Relaxed point defects in BiSc3S6 (P21/m)

Each is one defect in a periodic cell, named by the atoms that it adds and removes. Nearby atoms may have rearranged, and its site needn't be the most stable one. Unless it was free, the lattice is the bulk crystal's, which may come from another functional.

Mo in place of one Bi atom (Bi5MoS36Sc18, charge -1, atomic moments summing to 1.8 μB), relaxed in HSE06:
60
Lattice="-10.748 0 -0.0023 3.6584 0 -10.2491 0 -11.4401 0" pbc="T T T"
Sc -3.562 -4.695 -10.18
Sc -3.583 -0.876 -10.211
Sc -3.492 -8.486 -10.149
S 2.118 -8.459 -9.985
S 2.173 -4.837 -9.977
S 2.121 -0.966 -10.048
S -2.318 -10.448 -9.065
S -2.3 -6.578 -9.087
S -2.374 -2.759 -9.086
Mo -7.356 -11.424 -8.25
Bi -7.465 -6.82 -8.285
Bi -7.403 -2.843 -8.259
S -4.893 -8.493 -7.924
S -4.892 -4.733 -7.906
S -5.001 -0.843 -7.905
S 0.95 -10.571 -7.784
S 0.583 -6.694 -7.709
S 0.608 -2.876 -7.726
Sc -3.577 -10.369 -6.799
Sc -3.546 -6.627 -6.81
Sc -3.58 -2.85 -6.794
Sc 0.518 -8.602 -6.007
Sc 0.468 -4.785 -5.976
S -7.702 -0.899 -5.964
Sc 0.442 -0.946 -6.041
S -7.686 -8.551 -5.936
S -7.725 -4.804 -5.914
S -2.178 -0.904 -5.761
S -2.119 -8.542 -5.725
S -2.151 -4.708 -5.716
S -4.934 -6.636 -4.55
S -4.94 -2.802 -4.554
S -4.922 -10.445 -4.538
S 0.657 -10.499 -4.291
S 0.646 -6.697 -4.256
S 0.665 -2.836 -4.289
Sc -7.521 -10.417 -4.215
Sc -7.548 -6.697 -4.177
Sc -7.534 -2.903 -4.23
Sc -3.527 -8.524 -3.472
Sc -3.541 -4.725 -3.468
Sc -3.52 -0.91 -3.468
S -7.713 -4.752 -2.484
S -7.721 -0.924 -2.514
S -2.142 -10.425 -2.378
S -7.731 -8.626 -2.425
S -2.156 -6.615 -2.438
S -2.162 -2.823 -2.38
Bi 0.294 -0.967 -1.956
Bi 0.23 -4.814 -1.893
Bi 0.187 -8.63 -1.806
S -4.725 -8.554 -1.178
S -4.752 -4.704 -1.19
S -4.74 -0.895 -1.184
S -9.368 -6.668 -0.285
S -9.387 -2.838 -0.296
S -9.611 -10.588 -0.1
Sc -3.43 -10.456 -0.052
Sc -3.466 -6.634 -0.104
Sc -3.5 -2.825 -0.075

Mo in place of one Bi atom (Bi5MoS36Sc18, charge -2, atomic moments summing to 1 μB), relaxed in HSE06:
60
Lattice="-10.748 0 -0.0023 3.6584 0 -10.2491 0 -11.4401 0" pbc="T T T"
Sc -3.572 -8.607 -10.232
Sc -3.513 -4.789 -10.211
Sc -3.55 -0.975 -10.228
S 2.268 -4.782 -9.976
S 2.264 -8.753 -9.704
S 2.262 -0.809 -9.715
S -2.406 -10.507 -9.123
S -2.317 -6.704 -9.107
S -2.307 -2.875 -9.106
Bi -7.402 -2.818 -8.354
Bi -7.405 -6.727 -8.349
S -4.906 -8.553 -7.922
S -4.874 -4.771 -7.937
S -4.897 -1.018 -7.935
Mo 2.563 -10.546 -7.79
S 0.221 -10.414 -7.725
S 0.602 -6.642 -7.718
S 0.617 -2.87 -7.727
Sc -3.627 -10.512 -6.829
Sc -3.567 -6.692 -6.828
Sc -3.541 -2.848 -6.808
S -7.789 -8.629 -6.141
S -7.695 -0.931 -6.125
Sc 0.521 -0.836 -6.111
Sc 0.398 -8.568 -6.016
S -7.721 -4.764 -5.99
Sc 0.456 -4.741 -5.999
S -2.181 -8.595 -5.712
S -2.141 -4.782 -5.696
S -2.152 -0.945 -5.719
Sc -7.538 -10.484 -4.456
S -4.916 -10.497 -4.535
S -4.923 -6.683 -4.535
S -4.906 -2.869 -4.527
S 0.663 -10.476 -4.27
Sc -7.524 -6.696 -4.298
S 0.665 -6.675 -4.267
Sc -7.544 -2.789 -4.343
S 0.658 -2.832 -4.272
Sc -3.473 -0.964 -3.465
Sc -3.493 -8.592 -3.445
Sc -3.492 -4.774 -3.437
S -7.692 -8.592 -2.58
S -7.663 -4.755 -2.573
S -7.673 -0.918 -2.574
S -2.127 -10.488 -2.329
S -2.142 -6.701 -2.318
S -2.134 -2.863 -2.316
Bi 0.381 -4.73 -2.051
Bi 0.384 -8.657 -1.857
Bi 0.436 -0.851 -1.928
S -4.734 -8.593 -1.177
S -4.716 -4.781 -1.16
S -4.712 -0.95 -1.176
S -9.312 -6.669 -0.332
S -9.314 -2.859 -0.347
S -9.31 -10.488 -0.236
Sc -3.476 -10.475 -0.034
Sc -3.493 -6.71 -0.044
Sc -3.493 -2.846 -0.045

Mo in place of one Bi atom (Bi5MoS36Sc18, charge -3, atomic moments summing to 1.7 μB), loosely relaxed in HSE06:
60
Lattice="-10.748 0 -0.0023 3.6584 0 -10.2491 0 -11.4401 0" pbc="T T T"
Sc -3.691 -8.61 -10.158
Sc -3.698 -0.925 -10.17
Sc -3.628 -4.766 -10.119
S 2.097 -8.542 -9.999
S 2.281 -4.772 -10
S 2.106 -1.003 -10.011
S -5.671 -10.468 -9.853
S -2.34 -10.49 -9.189
S -2.367 -6.713 -9.085
S -2.373 -2.811 -9.089
Bi -7.438 -6.786 -8.421
Bi -7.433 -2.762 -8.432
S -4.844 -8.481 -7.769
S 0.594 -6.661 -7.788
S -4.879 -4.759 -7.804
S 0.594 -2.879 -7.794
S -4.841 -1.03 -7.775
S 0.425 -10.487 -7.735
Mo -6.052 -10.475 -7.086
Sc -3.302 -10.485 -6.819
Sc -3.487 -6.601 -6.765
Sc -3.489 -2.921 -6.769
S -7.666 -8.661 -6.074
Sc 0.458 -8.615 -6.118
S -7.659 -0.868 -6.07
Sc 0.462 -0.922 -6.125
S -7.694 -4.771 -5.989
Sc 0.518 -4.771 -6.016
S -2.104 -8.516 -5.653
S -2.102 -1.011 -5.652
S -2.101 -4.761 -5.647
S -5.016 -10.484 -4.746
S -4.975 -6.659 -4.567
S -4.975 -2.875 -4.571
S 0.613 -10.488 -4.416
S 0.681 -6.689 -4.355
S 0.685 -2.85 -4.361
Sc -7.563 -6.706 -4.273
Sc -7.564 -2.829 -4.289
Sc -7.605 -10.488 -4.214
Sc -3.576 -8.495 -3.489
Sc -3.579 -1.039 -3.492
Sc -3.58 -4.767 -3.412
S -2.348 -10.491 -2.458
S -7.775 -8.651 -2.498
S -7.649 -4.764 -2.55
S -7.793 -0.887 -2.502
S -2.219 -6.636 -2.431
S -2.223 -2.898 -2.433
Bi 0.426 -4.778 -1.981
Bi 0.146 -0.554 -1.901
Bi 0.184 -9.036 -1.834
S -4.782 -8.583 -1.214
S -4.79 -0.942 -1.222
S -4.781 -4.763 -1.143
S -9.265 -6.599 -0.28
S -9.279 -2.913 -0.296
Sc -3.498 -6.711 -0.142
Sc -3.502 -2.813 -0.147
Sc -3.527 -10.484 -0.029

V in place of one Sc atom (Bi6S36Sc17V, charge +2), relaxed in r2SCAN:
60
Lattice="-10.748 0 -0.0023 3.6584 0 -10.2491 0 -11.4401 0" pbc="T T T"
Sc -3.613 -8.625 -10.173
Sc -3.492 -4.784 -10.205
Sc -3.614 -0.929 -10.157
S 2.319 -4.767 -9.974
S 2.197 -8.587 -9.923
S 2.185 -0.949 -9.919
S -2.344 -6.712 -9.072
S -2.349 -2.842 -9.07
S -2.367 -10.492 -9.038
Bi -7.319 -2.906 -8.377
Bi -7.335 -6.628 -8.344
Bi -7.366 -10.47 -8.211
S -4.932 -4.768 -7.956
S -4.964 -8.581 -7.893
S -4.965 -0.958 -7.88
S 0.592 -10.482 -7.727
S 0.628 -6.677 -7.715
S 0.634 -2.841 -7.711
Sc -3.613 -10.488 -6.772
Sc -3.549 -6.678 -6.799
Sc -3.551 -2.857 -6.793
Sc 0.419 -8.584 -6.009
S -7.716 -4.766 -6.004
Sc 0.438 -4.758 -6.021
Sc 0.419 -0.935 -6.006
S -7.739 -8.709 -5.924
S -7.735 -0.795 -5.897
S -2.182 -8.607 -5.682
S -2.143 -4.769 -5.712
S -2.181 -0.929 -5.679
S -4.915 -6.643 -4.55
S -5.087 -10.48 -4.528
S -4.919 -2.886 -4.545
Sc -7.478 -6.711 -4.31
S 0.705 -6.688 -4.251
Sc -7.481 -2.839 -4.321
S 0.706 -2.833 -4.252
S 0.762 -10.484 -4.239
V -7.564 -10.514 -4.094
Sc -3.591 -8.559 -3.474
Sc -3.476 -4.771 -3.462
Sc -3.603 -0.961 -3.478
S -7.575 -8.804 -2.675
S -7.562 -0.723 -2.657
S -7.591 -4.762 -2.562
S -2.194 -10.484 -2.348
S -2.158 -6.721 -2.334
S -2.165 -2.803 -2.334
Bi 0.487 -4.779 -2.056
Bi 0.047 -8.598 -1.906
Bi -0.01 -0.969 -1.905
S -4.803 -8.568 -1.19
S -4.694 -4.755 -1.165
S -4.807 -0.945 -1.186
S -9.334 -10.491 -0.352
S -9.267 -6.743 -0.392
S -9.273 -2.785 -0.401
Sc -3.611 -10.473 -0.031
Sc -3.55 -6.681 -0.027
Sc -3.555 -2.823 -0.018

V in place of one Sc atom (Bi6S36Sc17V, atomic moments summing to 1.8 μB), loosely relaxed in r2SCAN:
60
Lattice="-10.748 0 -0.0023 3.6584 0 -10.2491 0 -11.4401 0" pbc="T T T"
Sc -3.564 -8.6 -10.23
Sc -3.525 -4.775 -10.205
Sc -3.57 -0.937 -10.231
S 2.227 -8.583 -9.94
S 2.265 -4.766 -9.939
S 2.223 -0.955 -9.942
S -2.368 -10.49 -9.073
S -2.34 -6.693 -9.08
S -2.345 -2.844 -9.087
Bi -7.394 -6.668 -8.312
Bi -7.38 -2.865 -8.291
Bi -7.43 -10.482 -8.238
S -4.956 -8.574 -7.907
S -4.93 -4.764 -7.922
S -4.947 -0.965 -7.915
S 0.559 -10.49 -7.718
S 0.598 -6.685 -7.711
S 0.594 -2.856 -7.723
Sc -3.623 -10.49 -6.788
Sc -3.566 -6.679 -6.801
Sc -3.562 -2.853 -6.8
Sc 0.415 -8.585 -6.002
S -7.741 -4.773 -5.993
Sc 0.431 -4.761 -6.015
Sc 0.419 -0.958 -6.009
S -7.759 -0.914 -5.961
S -7.748 -8.662 -5.923
S -2.179 -8.606 -5.704
S -2.157 -4.768 -5.719
S -2.18 -0.93 -5.7
S -5.015 -10.476 -4.525
S -4.926 -6.662 -4.546
S -4.925 -2.867 -4.547
S 0.73 -10.487 -4.255
S 0.663 -6.673 -4.266
S 0.66 -2.858 -4.264
Sc -7.502 -2.827 -4.26
V -7.56 -10.506 -4.24
Sc -7.498 -6.709 -4.232
Sc -3.546 -8.582 -3.458
Sc -3.497 -4.766 -3.453
Sc -3.553 -0.94 -3.462
S -7.681 -8.644 -2.568
S -7.668 -0.866 -2.603
S -7.653 -4.763 -2.535
S -2.163 -10.486 -2.36
S -2.159 -6.677 -2.347
S -2.157 -2.838 -2.346
Bi 0.341 -8.596 -1.986
Bi 0.366 -4.768 -1.983
Bi 0.267 -0.941 -1.95
S -4.757 -8.57 -1.173
S -4.724 -4.758 -1.168
S -4.763 -0.94 -1.177
S -9.337 -10.49 -0.294
S -9.296 -6.681 -0.325
S -9.302 -2.836 -0.334
Sc -3.548 -10.47 -0.052
Sc -3.523 -6.676 -0.048
Sc -3.534 -2.832 -0.049

V in place of one Sc atom (Bi6S36Sc17V, charge -2, atomic moments summing to 1.9 μB), loosely relaxed in r2SCAN:
60
Lattice="-10.748 0 -0.0023 3.6584 0 -10.2491 0 -11.4401 0" pbc="T T T"
Sc -3.568 -8.597 -10.226
Sc -3.554 -4.775 -10.2
Sc -3.566 -0.956 -10.228
S 2.213 -8.576 -9.94
S 2.237 -4.763 -9.94
S 2.217 -0.951 -9.939
S -2.357 -10.493 -9.077
S -2.34 -6.687 -9.077
S -2.337 -2.857 -9.077
Bi -7.465 -6.693 -8.271
Bi -7.454 -2.854 -8.271
Bi -7.484 -10.492 -8.247
S -4.941 -8.574 -7.914
S -4.928 -4.767 -7.906
S -4.939 -0.964 -7.915
S 0.551 -10.485 -7.712
S 0.572 -6.67 -7.718
S 0.577 -2.855 -7.72
Sc -3.615 -10.489 -6.781
Sc -3.576 -6.682 -6.804
Sc -3.572 -2.856 -6.803
S -7.762 -8.586 -5.993
Sc 0.428 -8.582 -5.99
S -7.749 -4.765 -5.994
Sc 0.426 -4.752 -6.01
S -7.758 -0.944 -5.992
Sc 0.432 -0.936 -5.988
S -2.173 -8.596 -5.709
S -2.16 -4.771 -5.715
S -2.171 -0.943 -5.71
S -4.956 -10.485 -4.538
S -4.932 -6.666 -4.547
S -4.93 -2.856 -4.548
V -7.534 -10.497 -4.273
S 0.714 -10.487 -4.235
Sc -7.505 -6.717 -4.246
S 0.661 -6.67 -4.25
S 0.659 -2.862 -4.247
Sc -7.505 -2.825 -4.247
Sc -3.537 -8.598 -3.462
Sc -3.535 -0.928 -3.462
Sc -3.507 -4.761 -3.445
S -7.67 -8.631 -2.564
S -7.671 -0.91 -2.564
S -7.66 -4.767 -2.532
S -2.155 -10.482 -2.352
S -2.168 -6.672 -2.356
S -2.167 -2.853 -2.353
Bi 0.397 -8.601 -2.008
Bi 0.385 -4.768 -1.954
Bi 0.393 -0.927 -2.003
S -4.758 -8.573 -1.183
S -4.746 -4.757 -1.176
S -4.758 -0.941 -1.182
S -9.329 -10.489 -0.29
S -9.301 -6.686 -0.311
S -9.301 -2.855 -0.311
Sc -3.531 -10.473 -0.052
Sc -3.516 -6.67 -0.062
Sc -3.516 -2.837 -0.058

V in place of one Sc atom (Bi6S36Sc17V, charge -4, atomic moments summing to 1.9 μB), relaxed in r2SCAN:
60
Lattice="-10.748 0 -0.0023 3.6584 0 -10.2491 0 -11.4401 0" pbc="T T T"
Sc -3.474 -8.623 -10.177
S 1.942 -8.51 -10.223
Sc -3.587 -4.797 -10.183
Sc -3.472 -0.971 -10.187
S 1.934 -1.027 -10.218
S 2.014 -4.771 -9.891
S -2.285 -6.672 -9.131
S -2.284 -2.912 -9.132
S -2.278 -10.513 -9.032
Bi -7.361 -7.309 -8.282
Bi -7.332 -2.176 -8.273
Bi -7.113 -10.461 -8.095
S -4.73 -8.564 -7.878
S -4.831 -4.777 -7.897
S -4.716 -0.982 -7.876
S 0.745 -10.481 -7.717
S 0.583 -6.718 -7.692
S 0.583 -2.803 -7.688
V -3.528 -10.488 -6.762
Sc -3.479 -6.644 -6.816
Sc -3.475 -2.903 -6.819
Sc 0.438 -8.572 -6
Sc 0.537 -4.754 -6.014
Sc 0.434 -0.949 -5.998
S -7.703 -4.763 -5.907
S -7.732 -8.533 -5.765
S -7.734 -0.993 -5.766
S -2.12 -8.619 -5.732
S -2.079 -4.773 -5.712
S -2.124 -0.92 -5.73
S -4.939 -10.488 -4.606
S -4.949 -6.694 -4.607
S -4.946 -2.843 -4.608
Sc -7.487 -10.479 -4.17
S 0.679 -10.48 -4.236
S 0.639 -6.678 -4.235
Sc -7.55 -6.581 -4.171
Sc -7.552 -2.938 -4.168
S 0.634 -2.845 -4.23
Sc -3.536 -8.612 -3.552
Sc -3.538 -0.924 -3.552
Sc -3.598 -4.769 -3.537
S -2.176 -10.49 -2.476
S -2.185 -6.624 -2.504
S -2.186 -2.914 -2.502
S -7.708 -0.948 -2.45
S -7.7 -8.575 -2.445
S -7.745 -4.762 -2.437
Bi 0.301 -8.542 -2.007
Bi 0.285 -0.976 -2.001
Bi -0.104 -4.762 -1.738
S -4.779 -8.596 -1.258
S -4.788 -4.774 -1.277
S -4.783 -0.951 -1.261
S -9.386 -10.482 -0.262
S -9.422 -6.7 -0.281
S -9.42 -2.813 -0.284
Sc -3.503 -10.489 -0.075
Sc -3.486 -6.646 -0.122
Sc -3.493 -2.887 -0.12

V in place of one Sc atom (Bi6S36Sc17V, charge -1, atomic moments summing to 2.6 μB), loosely relaxed in r2SCAN:
60
Lattice="-10.748 0 -0.0023 3.6584 0 -10.2491 0 -11.4401 0" pbc="T T T"
Sc -3.562 -8.596 -10.233
Sc -3.545 -4.776 -10.209
Sc -3.563 -0.952 -10.234
S 2.216 -8.578 -9.937
S 2.238 -4.767 -9.937
S 2.217 -0.955 -9.935
S -2.362 -10.491 -9.082
S -2.343 -6.686 -9.083
S -2.343 -2.857 -9.085
Bi -7.428 -6.684 -8.263
Bi -7.419 -2.847 -8.26
Bi -7.452 -10.48 -8.234
S -4.943 -8.571 -7.915
S -4.928 -4.766 -7.908
S -4.942 -0.965 -7.917
S 0.554 -10.485 -7.711
S 0.573 -6.671 -7.714
S 0.575 -2.857 -7.712
Sc -3.617 -10.487 -6.78
Sc -3.573 -6.681 -6.802
Sc -3.57 -2.854 -6.801
S -7.76 -8.592 -5.989
Sc 0.429 -8.587 -5.989
S -7.748 -4.768 -5.986
Sc 0.427 -4.761 -6.009
S -7.759 -0.948 -5.993
Sc 0.429 -0.938 -5.987
S -2.171 -8.595 -5.713
S -2.157 -4.768 -5.72
S -2.171 -0.939 -5.713
S -4.954 -10.486 -4.538
S -4.929 -6.669 -4.545
S -4.928 -2.858 -4.546
V -7.536 -10.499 -4.271
S 0.658 -6.672 -4.261
S 0.657 -2.859 -4.261
S 0.712 -10.485 -4.246
Sc -7.5 -6.721 -4.243
Sc -7.5 -2.817 -4.243
Sc -3.536 -8.602 -3.467
Sc -3.503 -4.764 -3.45
Sc -3.536 -0.928 -3.466
S -7.675 -8.632 -2.565
S -7.679 -0.914 -2.562
S -7.665 -4.768 -2.538
S -2.165 -6.673 -2.354
S -2.164 -2.852 -2.352
S -2.152 -10.483 -2.349
Bi 0.374 -8.6 -2.006
Bi 0.352 -4.772 -1.957
Bi 0.363 -0.934 -1.997
S -4.753 -8.571 -1.179
S -4.74 -4.756 -1.172
S -4.753 -0.942 -1.179
S -9.336 -10.485 -0.291
S -9.31 -6.677 -0.312
S -9.31 -2.856 -0.311
Sc -3.54 -10.473 -0.055
Sc -3.522 -6.669 -0.058
Sc -3.522 -2.835 -0.055

V in place of one Sc atom (Bi6S36Sc17V, charge +1, atomic moments summing to 1 μB), relaxed in r2SCAN:
60
Lattice="-10.748 0 -0.0023 3.6584 0 -10.2491 0 -11.4401 0" pbc="T T T"
Sc -3.59 -8.617 -10.227
Sc -3.501 -4.781 -10.201
Sc -3.59 -0.932 -10.232
S 2.296 -4.766 -9.954
S 2.209 -8.581 -9.929
S 2.202 -0.954 -9.925
S -2.373 -10.492 -9.07
S -2.343 -6.708 -9.083
S -2.346 -2.838 -9.088
Bi -7.371 -6.635 -8.304
Bi -7.354 -2.9 -8.318
Bi -7.368 -10.48 -8.211
S -4.961 -8.579 -7.908
S -4.926 -4.766 -7.942
S -4.961 -0.957 -7.905
S 0.581 -10.484 -7.72
S 0.613 -6.681 -7.72
S 0.615 -2.846 -7.716
Sc -3.62 -10.487 -6.792
Sc -3.554 -6.68 -6.803
Sc -3.554 -2.852 -6.803
Sc 0.42 -8.579 -6.007
S -7.724 -4.769 -5.997
Sc 0.445 -4.761 -6.01
Sc 0.422 -0.947 -6.006
S -7.742 -8.676 -5.922
S -7.74 -0.85 -5.915
S -2.179 -8.61 -5.697
S -2.146 -4.767 -5.726
S -2.179 -0.924 -5.696
S -4.918 -6.65 -4.551
S -4.918 -2.878 -4.55
S -5.071 -10.479 -4.528
S 0.744 -10.484 -4.25
Sc -7.49 -6.72 -4.259
S 0.685 -6.679 -4.258
Sc -7.49 -2.818 -4.263
S 0.684 -2.85 -4.259
V -7.6 -10.494 -4.169
Sc -3.573 -8.568 -3.474
Sc -3.477 -4.767 -3.468
Sc -3.582 -0.952 -3.477
S -7.622 -8.732 -2.624
S -7.614 -0.802 -2.629
S -7.615 -4.767 -2.539
S -2.174 -10.484 -2.356
S -2.15 -6.707 -2.345
S -2.152 -2.814 -2.344
Bi 0.448 -4.778 -2.019
Bi 0.146 -8.594 -1.896
Bi 0.1 -0.967 -1.9
S -4.773 -8.569 -1.189
S -4.699 -4.756 -1.174
S -4.774 -0.943 -1.185
S -9.289 -6.718 -0.355
S -9.294 -2.81 -0.362
S -9.357 -10.491 -0.315
Sc -3.581 -10.472 -0.04
Sc -3.533 -6.678 -0.044
Sc -3.537 -2.829 -0.036

V in place of one Sc atom (Bi6S36Sc17V, charge -3, atomic moments summing to 0.9 μB), loosely relaxed in r2SCAN:
60
Lattice="-10.748 0 -0.0023 3.6584 0 -10.2491 0 -11.4401 0" pbc="T T T"
Sc -3.598 -8.531 -10.229
Sc -3.488 -4.711 -10.166
Sc -3.553 -0.926 -10.176
S 2.149 -1.063 -9.955
S 2.189 -4.76 -9.928
S -2.333 -10.424 -9.182
S -2.292 -6.663 -9.097
S -2.265 -2.803 -9.098
Bi -7.634 -10.066 -8.403
Bi -7.44 -2.87 -8.315
Bi -7.185 -7.084 -8.103
S -4.819 -4.716 -7.914
S -4.876 -0.949 -7.905
S -4.795 -8.515 -7.849
S 0.679 -6.71 -7.69
S 0.597 -2.861 -7.684
S 0.507 -10.461 -7.617
Sc -3.509 -10.505 -6.851
Sc -3.484 -6.611 -6.783
Sc -3.52 -2.829 -6.829
Sc 0.45 -8.59 -5.986
Sc 0.512 -4.775 -5.979
Sc 0.496 -0.914 -5.974
S -7.703 -4.708 -5.877
S -7.706 -0.965 -5.926
S -7.698 -8.556 -5.782
S -2.122 -8.564 -5.71
S -2.09 -4.73 -5.705
S -2.118 -0.943 -5.736
S -4.93 -10.485 -4.615
S -4.913 -6.645 -4.58
S -4.932 -2.88 -4.589
Sc -7.494 -10.537 -4.196
S 0.677 -10.477 -4.2
Sc -7.506 -6.611 -4.169
S 0.667 -6.65 -4.225
S 0.65 -2.856 -4.217
Sc -7.547 -2.831 -4.194
Sc -3.539 -8.589 -3.495
Sc -3.515 -4.755 -3.474
Sc -3.569 -0.974 -3.511
S -2.15 -10.571 -2.532
S -7.754 -8.584 -2.499
S -7.706 -0.935 -2.459
S -2.151 -6.65 -2.386
S -7.673 -4.757 -2.44
S -2.141 -2.853 -2.431
Bi 0.257 -8.614 -2.001
Bi 0.219 -4.783 -1.872
Bi 0.18 -0.968 -1.882
S -4.885 -8.439 -1.358
S -4.752 -0.971 -1.256
S -4.701 -4.757 -1.184
V -3.659 -10.343 -0.654
S -9.427 -10.424 -0.279
S -9.416 -6.742 -0.272
S -9.325 -2.871 -0.275
Sc -3.441 -2.834 -0.079
S -1.91 -8.836 -0.024
Sc -3.496 -6.731 -0.04

V in place of one Sc atom (Bi6S36Sc17V, charge +3, atomic moments summing to 0.7 μB), relaxed in r2SCAN:
60
Lattice="-10.748 0 -0.0023 3.6584 0 -10.2491 0 -11.4401 0" pbc="T T T"
V 0.187 -10.47 -10.215
Sc -3.673 -8.595 -10.193
Sc -3.544 -4.774 -10.233
Sc -3.619 -0.934 -10.209
S 2.173 -8.676 -9.968
S 2.192 -0.874 -9.963
S 2.216 -4.771 -9.946
S -2.302 -10.47 -9.135
S -2.373 -6.723 -9.147
S -2.368 -2.826 -9.141
Bi -7.228 -10.48 -8.333
Bi -7.457 -6.635 -8.218
Bi -7.472 -2.858 -8.241
S 0.531 -10.483 -7.917
S -4.934 -8.626 -7.898
S -4.934 -4.771 -7.938
S -4.922 -0.909 -7.908
S 0.561 -6.663 -7.726
S 0.557 -2.873 -7.728
Sc -3.543 -10.496 -6.757
Sc -3.577 -6.663 -6.806
Sc -3.577 -2.878 -6.807
S -7.756 -8.591 -6.011
Sc 0.423 -8.551 -6.014
S -7.745 -4.774 -6.011
Sc 0.408 -4.769 -5.991
Sc 0.42 -0.982 -6.016
S -7.758 -0.945 -6.018
S -2.153 -8.575 -5.719
S -2.168 -4.772 -5.738
S -2.155 -0.966 -5.712
S -4.913 -10.494 -4.54
S -4.92 -6.685 -4.544
S -4.922 -2.862 -4.544
S 0.63 -10.488 -4.327
S 0.661 -6.692 -4.269
S 0.663 -2.843 -4.274
Sc -7.521 -10.489 -4.245
Sc -7.5 -6.702 -4.238
Sc -7.497 -2.843 -4.245
Sc -3.498 -8.578 -3.533
Sc -3.506 -4.772 -3.481
Sc -3.507 -0.973 -3.512
S -7.597 -8.585 -2.519
S -7.679 -4.766 -2.538
S -7.602 -0.955 -2.528
S -2.163 -6.716 -2.349
S -2.164 -2.841 -2.346
S -2.215 -10.497 -2.23
Bi 0.246 -8.539 -1.956
Bi 0.272 -0.988 -1.959
Bi 0.335 -4.757 -1.944
S -4.711 -4.77 -1.178
S -4.561 -8.787 -1.037
S -4.578 -0.747 -1.03
S -9.305 -10.486 -0.335
S -9.388 -6.701 -0.302
S -9.375 -2.834 -0.303
Sc -3.478 -6.65 -0.028
Sc -3.487 -2.873 -0.036

V in place of one Sc atom (Bi6S36Sc17V, charge +2), relaxed in HSE06:
60
Lattice="-10.748 0 -0.0023 3.6584 0 -10.2491 0 -11.4401 0" pbc="T T T"
Sc -3.621 -8.628 -10.159
Sc -3.488 -4.784 -10.197
Sc -3.622 -0.933 -10.14
S 2.344 -4.766 -9.975
S 2.203 -8.587 -9.908
S 2.193 -0.949 -9.906
S -2.343 -6.713 -9.077
S -2.345 -2.842 -9.073
S -2.373 -10.494 -9.04
Bi -7.327 -2.917 -8.386
Bi -7.35 -6.615 -8.348
Bi -7.365 -10.47 -8.196
S -4.929 -4.766 -7.968
S -4.963 -8.581 -7.901
S -4.965 -0.958 -7.889
S 0.613 -10.481 -7.736
S 0.649 -6.681 -7.722
S 0.66 -2.836 -7.717
Sc -3.619 -10.489 -6.772
Sc -3.551 -6.68 -6.802
Sc -3.552 -2.852 -6.796
Sc 0.43 -8.587 -6.007
S -7.711 -4.766 -6.013
Sc 0.446 -4.757 -6.025
Sc 0.431 -0.934 -6.005
S -7.736 -8.727 -5.916
S -7.731 -0.777 -5.89
S -2.185 -8.609 -5.682
S -2.147 -4.767 -5.717
S -2.181 -0.926 -5.677
S -5.089 -10.482 -4.53
S -4.913 -6.64 -4.55
S -4.918 -2.889 -4.544
Sc -7.482 -6.715 -4.324
S 0.712 -6.681 -4.259
Sc -7.487 -2.832 -4.334
S 0.712 -2.84 -4.26
S 0.783 -10.484 -4.244
V -7.582 -10.515 -4.084
Sc -3.6 -8.564 -3.473
Sc -3.474 -4.771 -3.463
Sc -3.61 -0.958 -3.476
S -7.569 -8.829 -2.697
S -7.557 -0.698 -2.676
S -7.591 -4.763 -2.566
S -2.202 -10.485 -2.327
S -2.161 -6.726 -2.32
S -2.168 -2.797 -2.319
Bi 0.522 -4.782 -2.074
Bi 0.02 -8.599 -1.874
Bi -0.036 -0.972 -1.878
S -4.808 -8.568 -1.183
S -4.692 -4.752 -1.162
S -4.814 -0.947 -1.181
S -9.28 -6.748 -0.398
S -9.284 -2.78 -0.409
S -9.354 -10.489 -0.348
Sc -3.626 -10.475 -0.034
Sc -3.555 -6.682 -0.032
Sc -3.556 -2.818 -0.02

V in place of one Sc atom (Bi6S36Sc17V, charge +1, atomic moments summing to 1 μB), loosely relaxed in HSE06:
60
Lattice="-10.748 0 -0.0023 3.6584 0 -10.2491 0 -11.4401 0" pbc="T T T"
Sc -3.596 -8.625 -10.227
Sc -3.501 -4.78 -10.192
Sc -3.596 -0.932 -10.232
S 2.23 -8.579 -9.922
S 2.316 -4.767 -9.946
S 2.224 -0.956 -9.915
S -2.372 -10.495 -9.072
S -2.345 -6.714 -9.09
S -2.347 -2.834 -9.092
Bi -7.382 -6.637 -8.302
Bi -7.364 -2.903 -8.317
Bi -7.374 -10.477 -8.217
S -4.933 -4.766 -7.957
S -4.959 -8.585 -7.924
S -4.96 -0.951 -7.924
S 0.605 -10.483 -7.729
S 0.63 -6.681 -7.725
S 0.636 -2.843 -7.721
Sc -3.624 -10.487 -6.787
Sc -3.568 -6.68 -6.81
Sc -3.567 -2.851 -6.81
Sc 0.431 -8.578 -6.007
S -7.72 -4.769 -5.988
Sc 0.45 -4.76 -6.008
Sc 0.433 -0.946 -6.006
S -7.74 -8.698 -5.917
S -7.738 -0.831 -5.913
S -2.178 -8.601 -5.703
S -2.154 -4.767 -5.736
S -2.178 -0.931 -5.702
S -5.09 -10.48 -4.52
S -4.913 -6.648 -4.545
S -4.913 -2.88 -4.544
S 0.755 -10.482 -4.252
Sc -7.492 -6.733 -4.263
S 0.689 -6.676 -4.262
Sc -7.493 -2.805 -4.267
S 0.687 -2.85 -4.262
V -7.616 -10.498 -4.172
Sc -3.576 -8.576 -3.47
Sc -3.471 -4.767 -3.463
Sc -3.584 -0.946 -3.473
S -7.643 -8.747 -2.631
S -7.638 -0.792 -2.632
S -7.622 -4.767 -2.542
S -2.17 -10.483 -2.341
S -2.151 -6.712 -2.331
S -2.152 -2.807 -2.328
Bi 0.462 -4.78 -2.029
Bi 0.157 -8.595 -1.884
Bi 0.109 -0.965 -1.888
S -4.773 -8.572 -1.18
S -4.7 -4.754 -1.169
S -4.773 -0.939 -1.177
S -9.306 -6.715 -0.355
S -9.314 -2.812 -0.365
S -9.38 -10.492 -0.314
Sc -3.576 -10.471 -0.046
Sc -3.533 -6.68 -0.05
Sc -3.536 -2.822 -0.041
